Relaxed surfaces of Hf2C (Fd-3m)

Miller indices refer to the conventional cell with roughly a = 9.2 Å. A slab's termination, or an adsorbate's site, needn't be the most stable one. Unless it was free, the lattice is the bulk crystal's, which may come from another functional.

A (100) slab (12 C and 24 Hf atoms), relaxed in r2SCAN:
36
Lattice="6.5362 0 0 0 6.5362 0 0 0 26.656" pbc="T T F"
C 1.634 1.619 7.496
C 1.634 4.917 7.496
Hf 0.12 0 7.683
Hf 3.148 0 7.683
Hf 0.093 3.268 7.66
Hf 3.175 3.268 7.66
Hf 1.634 1.688 9.84
Hf 1.634 4.848 9.84
Hf 4.902 1.715 9.889
C 0.01 3.268 9.874
C 3.258 3.268 9.874
Hf 4.902 4.821 9.889
Hf 3.342 3.268 12.12
Hf 6.463 3.268 12.12
Hf 3.348 0 12.227
Hf 6.457 0 12.227
C 4.902 1.636 12.164
C 4.902 4.9 12.164
Hf 4.902 1.555 14.429
Hf 4.902 4.982 14.429
C 0.002 0 14.492
C 3.266 0 14.492
Hf 1.634 1.56 14.536
Hf 1.634 4.976 14.536
Hf 0.081 0 16.767
Hf 3.187 0 16.767
C 1.634 1.644 16.782
Hf 0.054 3.268 16.816
Hf 3.214 3.268 16.816
C 1.634 4.892 16.782
Hf 1.634 1.727 18.996
Hf 4.902 1.754 18.973
Hf 1.634 4.809 18.996
Hf 4.902 4.782 18.973
C 3.283 3.268 19.16
C 6.522 3.268 19.16

A (111) slab (8 C and 16 Hf atoms), relaxed in r2SCAN with the first 12 atoms held:
24
Lattice="6.5362 0 0 -3.2681 5.6605 0 0 0 24.3101" pbc="T T F"
C 0 0 10.168
C 3.268 0 10.168
C -1.634 2.83 10.168
Hf 4.902 0.943 11.415
Hf 1.634 0.861 11.473
Hf -0.072 3.815 11.473
Hf 3.34 3.815 11.473
C -1.634 4.717 12.837
Hf -1.634 2.913 14.2
Hf -3.196 5.619 14.2
Hf -0.072 5.619 14.2
Hf 1.634 2.83 14.259
C 4.902 0.943 7.764
Hf -0.07 1.846 8.83
Hf 3.339 1.846 8.83
Hf 1.634 4.798 8.83
Hf -1.634 4.717 8.922
C 1.634 0.942 15.503
C -0.002 3.775 15.503
C 3.27 3.775 15.503
Hf -1.634 4.717 16.745
Hf 0.095 1.941 16.804
Hf 3.173 1.941 16.804
Hf 1.634 4.608 16.804

A (111) slab (16 C and 32 Hf atoms), relaxed in r2SCAN:
48
Lattice="6.5362 0 0 0 11.321 0 0 0 25.6736" pbc="T T F"
C 1.634 0.937 7.779
Hf 0.075 1.848 8.84
Hf 3.193 1.848 8.84
Hf 1.634 10.456 8.841
Hf 1.634 4.727 8.939
Hf 4.902 4.847 8.869
Hf 3.363 7.491 8.872
Hf 6.442 7.491 8.872
Hf 4.902 10.38 8.933
C 1.634 2.827 10.172
C 0.005 5.665 10.181
C 3.263 5.665 10.181
C 4.902 8.502 10.173
C 0.003 11.318 10.172
C 3.265 11.318 10.172
Hf 4.902 6.61 11.429
Hf 1.634 0.944 11.451
Hf 4.902 0.87 11.486
Hf 0.064 3.818 11.482
Hf 3.205 3.818 11.482
Hf 1.634 6.524 11.482
Hf 3.338 9.471 11.482
Hf 6.467 9.471 11.482
C 1.634 4.713 12.839
C 4.902 10.382 12.834
Hf 4.902 2.83 14.222
Hf 1.634 2.903 14.188
Hf 0.07 5.623 14.191
Hf 3.199 5.623 14.191
Hf 1.634 8.485 14.245
Hf 4.902 8.57 14.191
Hf 3.332 11.277 14.192
Hf 6.473 11.277 14.192
C 4.902 0.946 15.502
C 3.271 3.776 15.502
C 6.534 3.776 15.502
C 1.634 6.592 15.501
C 3.273 9.43 15.493
C 6.531 9.43 15.493
Hf 1.634 4.715 16.74
Hf 4.902 10.368 16.734
Hf 3.343 1.925 16.833
Hf 6.461 1.925 16.833
Hf 4.902 4.638 16.832
Hf 0.094 7.603 16.802
Hf 3.174 7.603 16.802
Hf 1.634 10.248 16.805
C 4.902 2.836 17.895

A (211) slab (24 C and 48 Hf atoms), relaxed in r2SCAN with the first 36 atoms held:
72
Lattice="6.5362 0 0 0 16.0103 0 0 0 27.223" pbc="T T F"
C 0 10.674 11.232
C 3.268 10.674 11.232
Hf 0.072 14.705 11.191
Hf 3.196 14.705 11.191
Hf 3.34 6.642 11.274
Hf 6.464 6.642 11.274
Hf 1.634 11.978 12.093
C 1.634 0 12.176
Hf 4.902 4.09 12.176
C 4.902 8.005 12.176
Hf 4.902 11.92 12.176
Hf 1.634 4.032 12.259
C 0 5.337 13.119
C 3.268 5.337 13.119
Hf 3.34 9.369 13.078
Hf 6.464 9.369 13.078
Hf 0.072 1.305 13.161
Hf 3.196 1.305 13.161
Hf 4.902 6.642 13.98
C 1.634 2.668 14.062
Hf 1.634 6.583 14.062
C 4.902 10.674 14.062
Hf 4.902 14.705 14.145
Hf 1.634 14.764 14.062
C 0 0 15.006
C 3.268 0 15.006
Hf 0.072 4.032 14.964
Hf 3.196 4.032 14.964
Hf 3.34 11.978 15.047
Hf 6.464 11.978 15.047
Hf 4.902 1.246 15.949
Hf 1.634 1.305 15.866
C 1.634 5.337 15.949
Hf 4.902 9.427 15.949
C 4.902 13.342 15.949
Hf 1.634 9.369 16.032
Hf 3.368 1.326 7.645
Hf 6.436 1.326 7.645
C 4.902 2.748 8.421
Hf 4.902 14.846 8.409
Hf 1.634 14.746 8.492
C 3.274 0.005 9.391
C 6.53 0.005 9.391
Hf 0.09 11.982 9.39
Hf 3.178 11.982 9.39
Hf 3.379 3.974 9.462
Hf 6.425 3.974 9.462
C 4.902 5.392 10.227
Hf 1.634 1.271 10.301
Hf 4.902 1.337 10.299
Hf 1.634 9.481 10.261
C 1.634 13.35 10.282
Hf 4.902 9.391 10.371
Hf 0.041 6.655 16.896
Hf 3.227 6.655 16.896
C 3.273 10.68 16.911
C 6.532 10.68 16.911
Hf 3.337 14.72 16.875
Hf 6.467 14.72 16.875
C 4.902 15.913 17.581
Hf 1.634 4.118 17.774
Hf 4.902 4.141 17.795
C 1.634 8.009 17.833
Hf 4.902 11.973 17.754
Hf 1.634 11.925 17.877
C 3.274 5.268 18.8
C 6.531 5.268 18.8
Hf 0.076 9.362 18.771
Hf 3.192 9.362 18.771
Hf 1.634 6.605 19.538
Hf 4.902 6.608 19.495
C 1.634 10.577 19.481

A (511) slab (24 C and 48 Hf atoms), relaxed in r2SCAN with the first 29 atoms held:
72
Lattice="6.5362 0 0 -3.2681 16.9815 0 0 0 25.2581" pbc="T T F"
Hf 4.902 1.517 10.545
Hf 1.634 1.489 10.642
Hf -0.072 10.077 10.564
Hf 3.34 10.077 10.564
C -1.634 11.635 11.058
Hf 4.902 4.8 11.473
Hf 1.634 4.772 11.571
Hf -0.072 13.194 11.551
Hf 3.34 13.194 11.551
C 0 6.289 11.947
C 3.268 6.289 11.947
C -1.634 14.78 11.947
Hf 4.902 7.807 12.324
Hf -0.072 16.366 12.343
Hf 3.34 16.366 12.343
Hf 1.634 7.779 12.421
C 1.634 0.943 12.837
Hf 0.072 2.502 13.33
Hf 3.196 2.502 13.33
Hf -1.634 11.089 13.252
Hf 1.634 11.062 13.35
C 1.634 4.088 13.726
C 0 12.579 13.726
C 3.268 12.579 13.726
Hf 0.072 5.674 14.122
Hf 3.196 5.674 14.122
Hf -1.634 14.096 14.103
Hf 1.634 14.068 14.2
C 1.634 7.233 14.616
C 1.634 16.314 7.649
Hf -0.093 0.673 8.031
Hf 3.361 0.673 8.031
Hf -1.634 9.225 8.068
Hf 1.634 9.272 8.103
C 0.003 10.744 8.316
C 3.265 10.744 8.316
C 4.902 2.277 8.372
Hf -0.108 3.764 8.941
Hf 3.376 3.764 8.941
Hf 1.634 12.128 8.948
Hf -1.634 12.181 8.914
C 4.902 5.338 9.208
Hf 1.634 15.473 9.584
Hf -0.073 6.875 9.761
Hf 3.341 6.875 9.761
Hf -1.634 15.448 9.81
C 4.902 8.465 10.145
C 0.013 16.944 10.147
C 3.255 16.944 10.147
Hf 4.902 0.346 15.046
Hf 1.634 0.398 15.033
Hf 0.046 8.797 15.078
Hf 3.222 8.797 15.078
C -0.004 1.908 15.491
C 3.273 1.908 15.491
C 1.634 10.394 15.517
Hf 1.634 3.41 15.879
Hf 0.076 11.991 15.912
Hf 3.192 11.991 15.912
Hf 4.902 3.355 16.007
C 1.634 13.517 16.476
Hf 4.902 6.698 16.72
Hf 0.112 15.108 16.711
Hf 3.156 15.108 16.711
Hf 1.634 6.671 16.755
C -0.005 8.109 17.331
C 3.273 8.109 17.331
C 1.634 16.611 17.294
Hf -0.113 1.231 17.561
Hf 3.381 1.231 17.561
Hf -1.634 9.572 17.569
Hf 1.634 9.629 17.583

A (511) slab (24 C and 48 Hf atoms), relaxed in r2SCAN with the first 31 atoms held:
72
Lattice="6.5362 0 0 -3.2681 16.9815 0 0 0 27.0371" pbc="T T F"
C 1.634 4.088 11.532
C 0 12.579 11.532
C 3.268 12.579 11.532
Hf 0.072 5.674 11.928
Hf 3.196 5.674 11.928
Hf -1.634 14.096 11.908
Hf 1.634 14.068 12.006
C 1.634 7.233 12.421
Hf 1.634 0.397 12.837
Hf 4.902 0.37 12.934
Hf 0.072 8.791 12.915
Hf 3.196 8.791 12.915
C 0 1.887 13.311
C 3.268 1.887 13.311
C 1.634 10.378 13.311
Hf 1.634 3.404 13.687
Hf 0.072 11.964 13.707
Hf 3.196 11.964 13.707
Hf 4.902 3.376 13.785
C 1.634 13.522 14.2
Hf 1.634 6.687 14.616
Hf 4.902 6.659 14.713
Hf 0.072 15.081 14.694
Hf 3.196 15.081 14.694
C 0 8.176 15.09
C 3.268 8.176 15.09
C 1.634 16.667 15.09
Hf -0.072 1.272 15.486
Hf 3.34 1.272 15.486
Hf 1.634 9.693 15.466
Hf -1.634 9.666 15.564
Hf -1.634 15.505 7.699
Hf 1.634 15.505 7.772
C 3.287 0.031 7.974
C 6.517 0.031 7.974
Hf 1.634 1.473 8.526
Hf 4.902 1.454 8.551
Hf 1.634 4.784 9.423
Hf -0.11 13.191 9.368
Hf 3.378 13.191 9.368
Hf 4.902 4.789 9.472
C -0.016 6.319 9.68
C 3.285 6.319 9.68
C -1.634 14.782 9.781
Hf 4.902 7.721 10.249
Hf -0.056 16.358 10.213
Hf 3.324 16.358 10.213
Hf 1.634 7.759 10.255
C 1.634 0.944 10.667
Hf 0.075 2.517 11.121
Hf 3.193 2.517 11.121
Hf -1.634 11.088 11.056
Hf 1.634 11.051 11.168
C 4.902 2.814 16.064
Hf -0.118 4.419 16.318
Hf 3.386 4.419 16.318
Hf -1.634 12.851 16.392
Hf 1.634 12.942 16.401
C 4.902 5.924 16.923
C -0.003 14.449 16.853
C 3.271 14.449 16.853
Hf -0.088 7.548 17.218
Hf 3.356 7.548 17.218
Hf 1.634 15.941 17.248
Hf -1.634 15.901 17.382
C -1.634 9.07 17.82
Hf -0.114 10.667 18.068
Hf 3.382 10.667 18.068
C -1.634 12.149 18.654
Hf -0.105 13.746 18.971
Hf 3.373 13.746 18.971
C -1.634 15.11 19.328

A (221) slab (28 C and 56 Hf atoms), relaxed in r2SCAN with the first 36 atoms held:
84
Lattice="6.5362 0 0 0 19.6086 0 0 0 28.0443" pbc="T T F"
Hf 0.072 3.316 12.105
Hf 3.196 3.316 12.105
C 4.902 8.17 12.122
Hf 0.072 13.025 12.139
Hf 3.196 13.025 12.139
C 4.902 17.975 12.122
Hf 1.634 5.92 12.841
Hf 4.902 6.015 12.807
C 0 10.894 12.892
C 3.268 10.894 12.892
Hf 4.902 15.868 12.943
Hf 1.634 15.772 12.977
Hf 3.34 8.763 13.645
Hf 6.464 8.763 13.645
C 1.634 3.813 13.662
C 1.634 13.617 13.662
Hf 3.34 18.471 13.679
Hf 6.464 18.471 13.679
Hf 1.634 11.462 14.348
Hf 4.902 11.367 14.382
C 0 16.34 14.433
C 3.268 16.34 14.433
Hf 4.902 1.61 14.517
Hf 1.634 1.706 14.483
Hf 0.072 4.31 15.22
Hf 3.196 4.31 15.22
C 4.902 9.26 15.203
Hf 0.072 14.21 15.186
Hf 3.196 14.21 15.186
C 4.902 19.064 15.203
Hf 1.634 16.813 15.923
Hf 4.902 16.909 15.889
C 0 2.179 15.973
C 3.268 2.179 15.973
Hf 4.902 7.153 16.024
Hf 1.634 7.057 16.058
C 1.634 1.401 7.775
Hf 1.634 19.06 8.472
Hf 4.902 19.092 8.498
Hf 0.081 2.094 9.041
Hf 3.187 2.094 9.041
C 4.902 7.007 9.292
Hf 4.902 4.981 9.835
C 0 0.011 9.883
C 3.268 0.011 9.883
Hf 1.634 4.865 9.894
C 1.634 2.728 10.576
Hf 3.34 7.587 10.565
Hf 6.464 7.587 10.565
Hf 3.362 17.463 10.57
Hf 6.442 17.463 10.57
C 1.634 12.434 10.862
C 0.003 5.444 11.335
C 3.265 5.444 11.335
Hf 4.902 0.482 11.37
Hf 1.634 0.555 11.351
Hf 4.902 10.323 11.436
Hf 1.634 10.418 11.379
Hf 3.374 0.054 16.741
Hf 6.431 0.054 16.741
C 1.634 4.901 16.74
Hf 3.328 9.751 16.743
Hf 6.476 9.751 16.743
C 1.634 14.73 16.761
Hf 4.902 2.642 17.448
Hf 1.634 2.751 17.424
C 0 7.625 17.51
C 3.269 7.625 17.51
Hf 4.902 12.485 17.523
Hf 1.634 12.558 17.486
C 4.902 10.343 18.246
Hf 0.096 5.506 18.259
Hf 3.172 5.506 18.259
Hf 0.087 15.225 18.335
Hf 3.181 15.225 18.335
Hf 1.634 8.072 18.992
Hf 4.902 8.207 18.958
C 0 13.049 18.97
C 3.268 13.049 18.97
Hf 3.364 10.93 19.778
Hf 6.441 10.93 19.778
C 1.634 15.445 19.762
Hf 1.634 13.488 20.418
Hf 4.902 13.488 20.386

A (311) slab (16 C and 32 Hf atoms), relaxed in r2SCAN with the first 19 atoms held:
48
Lattice="6.5362 0 0 -3.2681 10.839 0 0 0 26.1176" pbc="T T F"
Hf 4.902 4.521 11.619
Hf -0.072 9.875 11.589
Hf 3.34 9.875 11.589
Hf 1.634 4.477 11.711
C 1.634 0.493 12.331
C 0 5.912 12.331
C 3.268 5.912 12.331
Hf -1.634 7.347 12.952
Hf 1.634 7.304 13.043
Hf 0.072 1.949 13.074
Hf 3.196 1.949 13.074
C 1.634 3.449 13.725
Hf 0.072 4.948 14.376
Hf 3.196 4.948 14.376
Hf -1.634 10.433 14.406
Hf 1.634 10.39 14.498
C 0 0.985 15.118
C 3.268 0.985 15.118
C 1.634 6.405 15.118
Hf -0.097 1.026 7.632
Hf 3.366 1.026 7.632
C 4.902 2.55 8.144
Hf 1.634 9.555 8.804
Hf -1.634 9.471 8.908
Hf -0.11 3.928 8.967
Hf 3.378 3.928 8.967
C -1.634 5.455 9.469
C 0 0.024 9.583
C 3.268 0.024 9.583
Hf 4.902 1.487 10.249
Hf 1.634 1.426 10.273
Hf -0.066 6.852 10.279
Hf 3.334 6.852 10.279
C -1.634 8.364 10.898
Hf 1.634 2.437 15.716
Hf 0.043 7.872 15.816
Hf 3.225 7.872 15.816
Hf 4.902 2.396 15.888
C 1.634 9.367 16.504
Hf 1.634 5.525 17.127
Hf -1.634 5.559 17.137
Hf 3.342 0.028 17.184
Hf 6.462 0.028 17.184
C 4.902 1.322 17.697
C -0.003 6.84 17.935
C 3.272 6.84 17.935
Hf -1.634 8.283 18.374
Hf 1.634 8.281 18.428

A (331) slab (20 C and 40 Hf atoms), relaxed in r2SCAN with the first 26 atoms held:
60
Lattice="6.5362 0 0 3.2681 14.2453 0 0 0 27.1353" pbc="T T F"
Hf 3.34 7.448 11.223
Hf 6.464 7.448 11.223
C 3.268 5.248 11.741
C 6.536 5.248 11.741
C 8.17 12.371 11.741
Hf 3.196 3.048 12.26
Hf 6.608 3.048 12.26
Hf 8.17 10.188 12.33
Hf 4.902 10.089 12.353
C 4.902 7.872 12.802
Hf 1.634 5.557 13.273
Hf 4.902 5.656 13.25
Hf 3.196 12.696 13.343
Hf 6.608 12.696 13.343
C 1.634 3.374 13.862
C 3.268 10.497 13.862
C 6.536 10.497 13.862
Hf 3.34 8.297 14.38
Hf 6.464 8.297 14.38
Hf 4.902 1.092 14.474
Hf 1.634 1.19 14.45
C 8.17 13.121 14.922
Hf 4.902 10.806 15.394
Hf 8.17 10.904 15.371
Hf 3.196 3.699 15.464
Hf 6.608 3.699 15.464
C 1.634 1.617 7.752
Hf 4.902 13.847 8.232
Hf 8.17 13.872 8.261
Hf 3.188 2.167 9.087
Hf 6.617 2.167 9.087
C 3.269 0.003 9.694
C 6.536 0.003 9.694
C 4.902 6.994 9.89
Hf 3.174 12.03 10.144
Hf 6.631 12.03 10.144
Hf 1.634 4.827 10.233
Hf 4.902 4.936 10.197
C 1.634 2.63 10.679
Hf 4.902 0.311 11.226
Hf 1.634 0.385 11.214
C 3.267 1.498 15.986
C 6.537 1.498 15.986
C 4.902 8.645 16.003
Hf 1.634 6.335 16.522
Hf 4.902 6.413 16.493
Hf 3.163 13.547 16.515
Hf 6.641 13.547 16.515
C 1.634 4.129 17.017
Hf 4.902 1.797 17.502
Hf 1.634 1.922 17.493
Hf 3.355 8.973 17.621
Hf 6.449 8.973 17.621
C 3.269 6.74 18.022
C 6.535 6.74 18.022
Hf 3.171 4.546 18.601
Hf 6.633 4.546 18.601
C 4.902 9.04 19.064
Hf 1.634 7.026 19.477
Hf 4.902 7.024 19.509

A (531) slab (28 C and 56 Hf atoms), relaxed in r2SCAN with the first 36 atoms held:
84
Lattice="11.321 0 0 -1.8868 11.1627 0 0 0 27.813" pbc="T T F"
Hf 10.336 0.748 11.737
Hf 4.676 0.874 11.805
Hf 3.691 6.365 11.822
Hf 9.434 6.337 11.874
C 2.83 4.306 12.187
C 8.491 4.306 12.187
C 7.547 9.887 12.187
Hf 7.547 2.275 12.501
Hf 1.97 2.247 12.552
Hf 0.985 7.737 12.569
Hf 6.645 7.863 12.638
C 0 5.741 12.969
Hf 4.676 3.619 13.299
Hf 10.336 3.745 13.368
Hf 3.774 9.207 13.436
Hf 9.351 9.235 13.385
C 3.774 1.595 13.75
C 2.83 7.176 13.75
C 8.491 7.176 13.75
Hf 1.887 5.145 14.063
Hf 7.63 5.117 14.115
Hf 6.645 10.607 14.132
Hf 0.985 10.733 14.2
C 5.661 8.611 14.531
Hf 5.578 0.943 14.947
Hf -0.985 6.489 14.862
Hf 4.676 6.615 14.93
Hf 0 0.915 14.999
C 9.434 4.465 15.312
C 2.83 10.046 15.312
C 8.491 10.046 15.312
Hf 7.547 8.015 15.626
Hf 2.872 2.315 15.694
Hf 1.97 7.987 15.677
Hf 8.532 2.441 15.763
C 1.887 0.319 16.093
C 1.891 0.977 7.748
Hf -0.85 10.293 8.091
Hf 3.669 0.539 8.776
Hf 9.494 0.572 8.851
C 0.982 9.632 9.119
C 7.518 3.961 9.267
Hf 0.991 1.932 9.412
Hf 6.607 2.114 9.565
Hf 0.082 7.668 9.606
C -1.864 11.128 9.88
Hf 9.349 3.512 10.204
Hf 8.404 9.156 10.23
Hf 3.758 3.445 10.308
Hf 2.716 9.029 10.312
C 2.823 1.426 10.634
C 8.491 1.432 10.606
C 1.936 6.99 10.557
Hf 6.679 4.905 10.943
Hf 5.738 10.544 11.001
Hf 0.971 5.007 11.082
Hf -0.002 10.505 11.058
C 5.654 2.9 11.406
Hf -0.048 3.788 16.444
Hf 4.68 9.378 16.434
Hf 5.682 3.789 16.522
Hf -0.973 9.483 16.481
C 10.376 1.732 16.855
C 4.732 1.758 16.882
C 3.787 7.352 16.891
Hf 2.866 5.266 17.209
Hf 7.67 10.823 17.24
Hf 1.905 10.886 17.17
Hf 8.572 5.193 17.254
C 7.588 3.211 17.665
Hf 0.872 1.032 17.978
Hf 0.05 6.568 17.995
Hf 6.551 1.221 18.071
Hf 5.563 6.719 18.121
C 4.721 4.646 18.381
C 10.401 4.635 18.431
Hf 9.508 2.585 18.696
Hf 3.913 2.591 18.809
Hf 2.848 8.025 18.783
C 1.814 6.039 19.142
Hf 0.99 3.976 19.333
Hf 6.542 3.955 19.425
C 4.481 7.259 19.858
Hf 3.649 5.409 20.187

A (110) slab (16 C and 32 Hf atoms), relaxed in r2SCAN:
48
Lattice="6.5362 0 0 0 9.2436 0 0 0 28.0724" pbc="T T F"
C 1.634 2.03 7.654
Hf 1.634 9.207 7.679
Hf 4.902 9.213 7.71
Hf 0.091 2.292 9.083
Hf 3.177 2.292 9.083
Hf 3.362 6.985 9.13
Hf 6.442 6.985 9.13
C 3.271 0.021 9.187
C 6.534 0.021 9.187
Hf 1.634 0.045 10.745
C 1.634 2.343 10.73
Hf 4.902 9.205 10.745
Hf 1.634 4.609 10.843
C 4.902 6.943 10.76
Hf 4.902 4.682 10.852
Hf 0.072 2.383 12.388
Hf 3.196 2.383 12.388
C 0.005 4.64 12.419
C 3.263 4.64 12.419
Hf 3.341 6.894 12.407
Hf 6.463 6.894 12.407
C 1.634 2.322 14.022
Hf 1.634 4.577 13.974
Hf 4.902 4.692 13.978
Hf 1.634 0.07 14.095
C 4.902 6.944 14.05
Hf 4.902 9.199 14.098
C 3.273 0.018 15.654
C 6.531 0.018 15.654
Hf 0.073 2.273 15.665
Hf 3.195 2.273 15.665
Hf 3.341 7.005 15.684
Hf 6.464 7.005 15.684
Hf 1.634 0.06 17.221
Hf 4.902 9.231 17.23
C 1.634 2.321 17.312
Hf 1.634 4.583 17.327
Hf 4.902 4.667 17.328
C 4.902 6.964 17.343
Hf 0.094 2.363 18.942
Hf 3.174 2.363 18.942
C 0.003 4.643 18.886
C 3.266 4.643 18.886
Hf 3.359 6.914 18.989
Hf 6.446 6.914 18.989
Hf 1.634 4.591 20.363
Hf 4.902 4.585 20.394
C 4.902 6.652 20.418

A (210) slab (20 C and 40 Hf atoms), relaxed in r2SCAN:
60
Lattice="9.2436 0 0 -4.6218 10.3346 0 0 0 26.2319" pbc="T T F"
Hf 4.603 5.308 7.658
C 4.645 7.308 8.45
Hf 4.614 2.16 8.599
C 6.678 2.153 8.586
Hf 2.398 7.174 8.631
Hf -2.363 7.285 8.654
Hf 2.391 4.267 9.432
C -2.322 9.325 9.429
Hf 6.896 4.054 9.489
C 4.64 4.152 9.533
Hf -0.067 9.24 9.633
Hf 4.725 9.191 9.57
Hf 6.887 1.106 10.422
Hf 2.342 0.943 10.536
C 4.613 1.022 10.474
Hf 4.632 6.203 10.547
Hf 0.063 6.248 10.613
C 2.331 6.188 10.563
Hf 4.66 3.094 11.538
C 6.964 3.085 11.52
Hf -0.038 3.136 11.618
Hf 2.274 8.205 11.589
Hf -2.281 8.319 11.569
C 0.007 8.28 11.618
Hf 4.573 0.001 12.521
Hf 0.068 0.034 12.643
C 2.323 0.014 12.585
Hf -2.263 5.096 12.643
C 0.003 5.16 12.615
Hf 2.265 5.231 12.586
Hf 2.265 2.003 13.646
C 0.003 2.075 13.617
Hf 6.981 2.138 13.589
Hf 0.068 7.201 13.589
C 2.323 7.221 13.646
Hf 4.573 7.233 13.711
Hf -0.038 4.098 14.614
C 4.628 9.289 14.614
Hf -2.348 9.364 14.643
Hf 4.66 4.14 14.694
C 6.964 4.15 14.712
Hf 2.341 9.25 14.663
Hf 0.063 0.986 15.619
C 2.331 1.047 15.669
Hf 4.632 1.031 15.685
Hf 2.342 6.291 15.696
Hf -2.356 6.128 15.809
C 4.613 6.213 15.757
Hf 4.555 8.329 16.599
C 4.64 3.082 16.699
Hf 6.896 3.18 16.743
Hf 0.104 8.378 16.662
Hf 2.391 2.968 16.8
C 2.3 8.244 16.803
Hf 2.398 0.06 17.601
Hf 4.614 5.074 17.633
C 6.678 5.081 17.646
Hf 2.259 10.284 17.578
C 0.023 10.26 17.782
Hf 4.603 1.926 18.574

A (310) slab (28 C and 56 Hf atoms), relaxed in r2SCAN:
84
Lattice="9.2436 0 0 0 14.6154 0 0 0 26.5639" pbc="T T F"
Hf 4.595 5.348 7.652
C 4.638 7.435 8.185
Hf 2.399 7.324 8.368
Hf 6.86 7.44 8.364
C 6.926 9.551 8.874
Hf 4.613 2.335 8.99
C 6.676 2.338 8.982
Hf 4.706 9.457 9.068
Hf 9.19 9.521 9.065
Hf 6.893 4.337 9.633
Hf 2.388 4.539 9.551
C 0.024 11.703 9.585
C 4.634 4.433 9.659
Hf 7.012 11.604 9.731
Hf 2.247 11.678 9.79
C 2.301 13.845 10.249
C 2.328 6.589 10.418
Hf 4.63 6.601 10.404
Hf 0.106 13.738 10.386
Hf 4.542 13.827 10.444
Hf 0.062 6.649 10.457
Hf 6.885 1.519 10.928
C 4.609 1.431 10.99
Hf 2.335 1.346 11.058
Hf 6.979 8.825 11.116
Hf 2.262 8.725 11.168
C 0.001 8.782 11.173
Hf 4.656 3.638 11.781
C 6.959 3.634 11.77
Hf 9.21 10.942 11.8
Hf 9.207 3.706 11.86
Hf 4.688 10.993 11.887
C 6.95 10.955 11.858
Hf 6.878 13.09 12.542
Hf 2.344 13.195 12.51
C 4.62 13.159 12.548
C 0.006 5.845 12.586
Hf 6.979 5.783 12.619
Hf 2.269 5.922 12.558
C 2.32 0.728 13.223
Hf 4.57 0.709 13.156
Hf 0.065 0.77 13.277
Hf 0.065 7.999 13.287
C 2.32 8.041 13.34
Hf 4.57 8.06 13.408
Hf 6.979 2.986 13.945
Hf 2.269 2.847 14.006
C 0.006 2.924 13.978
C 4.62 10.225 14.016
Hf 6.878 10.295 14.021
Hf 2.344 10.19 14.054
Hf 9.207 5.063 14.704
Hf 4.688 12.392 14.676
C 6.95 12.429 14.705
Hf 4.656 5.131 14.783
C 6.959 5.135 14.794
Hf 9.21 12.443 14.763
Hf 2.262 0.044 15.396
C 0.001 14.602 15.391
Hf 6.979 14.56 15.448
Hf 2.335 7.423 15.506
C 4.609 7.338 15.574
Hf 6.885 7.251 15.636
Hf 0.062 2.12 16.107
C 2.328 2.18 16.146
Hf 4.542 9.558 16.12
Hf 4.63 2.168 16.16
Hf 0.106 9.646 16.178
C 2.301 9.54 16.315
Hf 2.247 11.707 16.774
Hf 7.012 11.781 16.833
C 4.634 4.336 16.905
Hf 6.893 4.433 16.931
Hf 2.388 4.23 17.013
C 0.024 11.682 16.979
Hf 4.706 13.928 17.496
Hf 9.19 13.863 17.499
Hf 4.613 6.434 17.574
C 6.676 6.432 17.582
C 6.926 13.834 17.689
Hf 6.86 1.33 18.199
Hf 2.399 1.445 18.196
C 4.638 1.335 18.379
Hf 4.595 3.421 18.912

A (221) slab (28 C and 56 Hf atoms), relaxed in r2SCAN:
84
Lattice="6.5362 0 0 0 19.6086 0 0 0 25.7842" pbc="T T F"
Hf 4.885 10.314 7.708
Hf 1.616 10.431 7.707
C 6.304 4.969 8.006
Hf 0.235 2.992 8.324
Hf 3.154 12.949 8.301
Hf 0.09 12.955 8.31
C 4.857 8.27 8.402
Hf 3.442 3.362 8.533
C 4.923 17.829 8.466
Hf 1.533 5.785 8.9
Hf 4.801 6.147 8.868
C 3.258 10.859 9.114
C 6.517 10.855 9.109
Hf 1.641 15.711 9.116
Hf 4.915 15.828 9.059
Hf 3.38 18.484 9.721
Hf 6.465 18.481 9.729
C 1.7 3.744 9.785
C 1.634 13.596 9.838
Hf 6.446 8.733 9.853
Hf 3.302 8.755 9.869
C 3.284 16.319 10.544
Hf 4.934 1.662 10.639
Hf 1.62 11.446 10.577
Hf 4.894 11.368 10.61
C 0.008 16.321 10.551
Hf 1.673 1.687 10.653
Hf 0.045 4.305 11.291
C 4.92 19.062 11.277
Hf 3.187 4.35 11.363
C 4.892 9.239 11.405
Hf 0.077 14.189 11.359
Hf 3.204 14.186 11.355
Hf 1.647 16.82 12.036
Hf 4.913 16.909 12.026
C 0.01 2.198 12.131
C 3.274 2.2 12.148
Hf 1.621 7.035 12.204
Hf 4.902 7.133 12.197
Hf 3.348 0.05 12.819
Hf 6.465 0.053 12.841
C 1.566 4.902 12.892
Hf 6.465 9.751 12.943
C 1.644 14.706 12.892
Hf 3.348 9.754 12.965
Hf 4.902 2.671 13.587
Hf 1.621 2.77 13.58
C 3.274 7.605 13.636
C 0.01 7.607 13.653
Hf 1.647 12.593 13.749
Hf 4.913 12.504 13.758
C 4.892 0.565 14.379
Hf 3.187 5.454 14.421
Hf 0.077 15.224 14.425
Hf 3.204 15.227 14.429
Hf 0.045 5.499 14.493
C 4.92 10.351 14.508
Hf 1.673 8.118 15.131
Hf 4.934 8.142 15.145
C 0.008 13.092 15.233
C 3.284 13.094 15.24
Hf 1.62 17.967 15.207
Hf 4.894 18.044 15.174
Hf 3.302 1.049 15.915
Hf 6.446 1.071 15.931
C 1.634 15.817 15.946
C 1.7 6.06 15.999
Hf 3.38 10.929 16.063
Hf 6.465 10.931 16.055
Hf 4.915 13.585 16.725
Hf 1.641 13.702 16.668
C 3.258 18.554 16.67
C 6.517 18.558 16.675
Hf 4.801 3.658 16.916
Hf 1.533 4.019 16.884
Hf 3.442 6.443 17.251
C 4.923 11.584 17.318
C 4.857 1.535 17.382
Hf 0.235 6.812 17.46
Hf 0.09 16.458 17.474
Hf 3.154 16.463 17.483
C 6.304 4.835 17.778
Hf 1.616 18.982 18.077
Hf 4.885 19.099 18.076
